Relaxed surfaces of Y2FeCrO6 (P21/c)

Miller indices refer to the conventional cell with roughly a = 5.3 Å, b = 5.6 Å, c = 9.2 Å, beta = 124.8°. A slab's termination, or an adsorbate's site, needn't be the most stable one. Unless it was free, the lattice is the bulk crystal's, which may come from another functional.

A (111) slab with H2O added as an adsorbate (6 Cr, 6 Fe, 2 H, 37 O and 12 Y atoms, net moment 12 μB), relaxed in r2SCAN with the first 35 atoms held:
63
Lattice="7.6536 0 0 -0.4461 10.7502 0 0 0 23.014" pbc="T T F"
O 3.729 0.873 6.557
O -0.111 4.428 6.65
O 3.667 6.158 6.687
O 0.065 9.758 6.723
O 5.79 7.842 7.04
Y 5.743 5.494 7.385
Fe 4.028 2.365 7.53
Y 1.771 5.428 7.47
O 6.04 2.106 7.574
Cr 0.188 2.804 7.61
O 2.158 3.224 7.644
Fe 3.948 7.816 7.609
Cr -0.105 8.149 7.671
Y 1.938 10.445 7.742
Y 5.914 10.645 7.716
O 1.889 7.995 7.959
O 4.036 9.649 8.498
O 0.743 1.047 8.562
O -0.254 6.376 8.629
O 4.617 4.134 8.705
O 7.017 9.134 9.16
O 3.773 1.517 9.285
O -0.041 3.534 9.319
O 4.335 6.925 9.293
O 2.147 5.288 9.663
Y 2.054 2.827 9.949
Y 5.685 2.724 10.151
O 6.15 0.504 10.252
Fe 0.21 5.273 10.257
Cr 4.037 5.273 10.257
O 1.924 10.042 10.262
Fe -0.013 10.648 10.257
Cr 3.814 10.648 10.257
Y 2.389 7.821 10.363
Y 6.02 7.719 10.565
O 5.931 5.246 10.871
O 3.72 3.628 11.224
O 0.469 7.021 11.194
O 4.321 9.036 11.235
O 1.036 1.413 11.367
O 3.465 6.431 11.802
O 0.692 4.18 11.874
O 4.019 0.875 12.021
O -0.307 9.522 11.98
O 6.158 2.537 12.466
Y 6.124 0.104 12.747
Cr 0.497 2.467 12.847
Y 1.673 10.695 12.804
Fe 4.13 2.725 12.891
O 5.939 7.301 12.877
Cr 0.25 7.747 12.908
Fe 4.062 8.19 12.993
O 2.046 8.48 12.953
Y 2.365 5.057 13.093
Y 6.348 5.08 13.097
O 2.303 2.671 13.466
O 4.409 4.383 13.822
O 0.274 0.854 13.875
O 0.588 6.131 13.871
O 4.406 9.657 13.983
H 7.484 2.23 14.849
O 7.481 3.239 14.771
H 0.563 3.532 15.323

A (111) slab with H2O added as an adsorbate (6 Cr, 6 Fe, 2 H, 37 O and 12 Y atoms, net moment 12 μB), relaxed in r2SCAN with the first 35 atoms held:
63
Lattice="7.6536 0 0 -0.4461 10.7502 0 0 0 23.014" pbc="T T F"
O 3.729 0.873 6.557
O -0.111 4.428 6.65
O 3.667 6.158 6.687
O 0.065 9.758 6.723
O 5.79 7.842 7.04
Y 5.743 5.494 7.385
Fe 4.028 2.365 7.53
Y 1.771 5.428 7.47
O 6.04 2.106 7.574
Cr 0.188 2.804 7.61
O 2.158 3.224 7.644
Fe 3.948 7.816 7.609
Cr -0.105 8.149 7.671
Y 1.938 10.445 7.742
Y 5.914 10.645 7.716
O 1.889 7.995 7.959
O 4.036 9.649 8.498
O 0.743 1.047 8.562
O -0.254 6.376 8.629
O 4.617 4.134 8.705
O 7.017 9.134 9.16
O 3.773 1.517 9.285
O -0.041 3.534 9.319
O 4.335 6.925 9.293
O 2.147 5.288 9.663
Y 2.054 2.827 9.949
Y 5.685 2.724 10.151
O 6.15 0.504 10.252
Fe 0.21 5.273 10.257
Cr 4.037 5.273 10.257
O 1.924 10.042 10.262
Fe -0.013 10.648 10.257
Cr 3.814 10.648 10.257
Y 2.389 7.821 10.363
Y 6.02 7.719 10.565
O 5.93 5.249 10.833
O 3.745 3.625 11.24
O 0.464 7 11.2
O 4.3 9.026 11.255
O 1.062 1.417 11.357
O 3.455 6.393 11.782
O 0.664 4.169 11.89
O -0.329 9.495 11.943
O 4.038 0.909 12.027
O 6.187 2.551 12.567
Y 6.121 0.077 12.769
Y 1.719 10.633 12.779
Cr 0.534 2.39 12.855
Fe 4.123 2.727 12.911
O 5.929 7.306 12.855
Cr 0.221 7.746 12.899
O 2.016 8.449 12.921
Y 6.353 5.098 13.003
Y 2.313 5.094 13.123
Fe 4.035 8.126 13.08
O 2.291 2.738 13.494
O 0.362 0.777 13.79
O 4.465 4.393 13.899
O 0.506 6.114 13.87
O 4.341 9.674 13.985
H 4.142 5.7 14.658
O 3.618 6.587 14.689
H 3.459 6.889 15.586

A (111) slab (6 Cr, 6 Fe, 36 O and 12 Y atoms, net moment 12 μB), relaxed in r2SCAN with the first 35 atoms held:
60
Lattice="7.6536 0 0 -0.4461 10.7502 0 0 0 23.014" pbc="T T F"
O 3.729 0.873 6.557
O -0.111 4.428 6.65
O 3.667 6.158 6.687
O 0.065 9.758 6.723
O 5.79 7.842 7.04
Y 5.743 5.494 7.385
Fe 4.028 2.365 7.53
Y 1.771 5.428 7.47
O 6.04 2.106 7.574
Cr 0.188 2.804 7.61
O 2.158 3.224 7.644
Fe 3.948 7.816 7.609
Cr -0.105 8.149 7.671
Y 1.938 10.445 7.742
Y 5.914 10.645 7.716
O 1.889 7.995 7.959
O 4.036 9.649 8.498
O 0.743 1.047 8.562
O -0.254 6.376 8.629
O 4.617 4.134 8.705
O 7.017 9.134 9.16
O 3.773 1.517 9.285
O -0.041 3.534 9.319
O 4.335 6.925 9.293
O 2.147 5.288 9.663
Y 2.054 2.827 9.949
Y 5.685 2.724 10.151
O 6.15 0.504 10.252
Fe 0.21 5.273 10.257
Cr 4.037 5.273 10.257
O 1.924 10.042 10.262
Fe -0.013 10.648 10.257
Cr 3.814 10.648 10.257
Y 2.389 7.821 10.363
Y 6.02 7.719 10.565
O 5.927 5.256 10.851
O 3.739 3.619 11.219
O 0.461 7.012 11.195
O 4.301 9.028 11.228
O 1.058 1.413 11.354
O 3.458 6.412 11.809
O 0.675 4.169 11.885
O 4.039 0.9 12.015
O -0.324 9.5 11.952
O 6.188 2.551 12.556
Y 6.136 0.103 12.772
Cr 0.527 2.397 12.844
Y 1.716 10.651 12.798
Fe 4.126 2.731 12.906
O 5.915 7.323 12.871
Cr 0.233 7.743 12.904
O 2.033 8.44 12.94
Y 6.304 5.119 13.043
Fe 4.048 8.183 12.985
Y 2.331 5.054 13.128
O 2.285 2.705 13.476
O 0.357 0.788 13.792
O 4.408 4.389 13.826
O 0.533 6.119 13.864
O 4.339 9.68 13.954

A (111) slab with H2O added as an adsorbate (6 Cr, 6 Fe, 2 H, 37 O and 12 Y atoms, net moment 12 μB), relaxed in HSE06+D4 with the first 35 atoms held:
63
Lattice="7.6536 0 0 -0.4461 10.7502 0 0 0 23.014" pbc="T T F"
O 3.729 0.873 6.557
O -0.111 4.428 6.65
O 3.667 6.158 6.687
O 0.065 9.758 6.723
O 5.79 7.842 7.04
Y 5.743 5.494 7.385
Fe 4.028 2.365 7.53
Y 1.771 5.428 7.47
O 6.04 2.106 7.574
Cr 0.188 2.804 7.61
O 2.158 3.224 7.644
Fe 3.948 7.816 7.609
Cr -0.105 8.149 7.671
Y 1.938 10.445 7.742
Y 5.914 10.645 7.716
O 1.889 7.995 7.959
O 4.036 9.649 8.498
O 0.743 1.047 8.562
O -0.254 6.376 8.629
O 4.617 4.134 8.705
O 7.017 9.134 9.16
O 3.773 1.517 9.285
O -0.041 3.534 9.319
O 4.335 6.925 9.293
O 2.147 5.288 9.663
Y 2.054 2.827 9.949
Y 5.685 2.724 10.151
O 6.15 0.504 10.252
Fe 0.21 5.273 10.257
Cr 4.037 5.273 10.257
O 1.924 10.042 10.262
Fe -0.013 10.648 10.257
Cr 3.814 10.648 10.257
Y 2.389 7.821 10.363
Y 6.02 7.719 10.565
O 5.941 5.25 10.861
O 3.724 3.617 11.204
O 0.471 7.026 11.167
O 4.323 9.029 11.225
O 1.039 1.416 11.344
O 3.459 6.429 11.798
O 0.685 4.186 11.861
O 4.021 0.862 12.038
O -0.308 9.531 11.954
O 6.145 2.53 12.44
Y 6.127 0.1 12.728
Cr 0.485 2.467 12.823
O 5.952 7.291 12.844
Y 1.656 10.701 12.765
Fe 4.124 2.727 12.862
Cr 0.257 7.75 12.882
O 2.052 8.503 12.914
Fe 4.064 8.194 12.969
Y 2.355 5.049 13.067
Y 6.342 5.094 13.07
O 2.302 2.686 13.435
O 0.275 0.85 13.834
O 4.41 4.381 13.78
O 0.592 6.134 13.831
O 4.476 9.614 13.973
O 7.488 3.224 14.748
H 7.497 2.221 14.831
H 0.567 3.523 15.295

A (111) slab with H2O added as an adsorbate (6 Cr, 6 Fe, 2 H, 37 O and 12 Y atoms, net moment 12 μB), relaxed in HSE06+D4 with the first 35 atoms held:
63
Lattice="7.6536 0 0 -0.4461 10.7502 0 0 0 23.014" pbc="T T F"
O 3.729 0.873 6.557
O -0.111 4.428 6.65
O 3.667 6.158 6.687
O 0.065 9.758 6.723
O 5.79 7.842 7.04
Y 5.743 5.494 7.385
Fe 4.028 2.365 7.53
Y 1.771 5.428 7.47
O 6.04 2.106 7.574
Cr 0.188 2.804 7.61
O 2.158 3.224 7.644
Fe 3.948 7.816 7.609
Cr -0.105 8.149 7.671
Y 1.938 10.445 7.742
Y 5.914 10.645 7.716
O 1.889 7.995 7.959
O 4.036 9.649 8.498
O 0.743 1.047 8.562
O -0.254 6.376 8.629
O 4.617 4.134 8.705
O 7.017 9.134 9.16
O 3.773 1.517 9.285
O -0.041 3.534 9.319
O 4.335 6.925 9.293
O 2.147 5.288 9.663
Y 2.054 2.827 9.949
Y 5.685 2.724 10.151
O 6.15 0.504 10.252
Fe 0.21 5.273 10.257
Cr 4.037 5.273 10.257
O 1.924 10.042 10.262
Fe -0.013 10.648 10.257
Cr 3.814 10.648 10.257
Y 2.389 7.821 10.363
Y 6.02 7.719 10.565
O 5.939 5.253 10.824
O 3.751 3.612 11.22
O 0.467 7.003 11.176
O 4.299 9.019 11.247
O 1.068 1.419 11.331
O 3.447 6.392 11.773
O 0.655 4.181 11.881
O -0.328 9.503 11.92
O 4.036 0.898 12.047
O 6.17 2.555 12.535
Y 1.695 10.637 12.738
Y 6.123 0.072 12.754
Cr 0.52 2.398 12.824
O 5.94 7.296 12.818
Fe 4.113 2.734 12.883
Cr 0.224 7.75 12.874
O 2.019 8.469 12.894
Y 6.348 5.111 12.979
Y 2.299 5.099 13.1
Fe 4.039 8.125 13.056
O 2.291 2.766 13.461
O 0.357 0.778 13.748
O 0.503 6.119 13.836
O 4.467 4.394 13.86
O 4.421 9.625 13.979
H 4.146 5.69 14.606
O 3.637 6.58 14.652
H 3.502 6.883 15.55
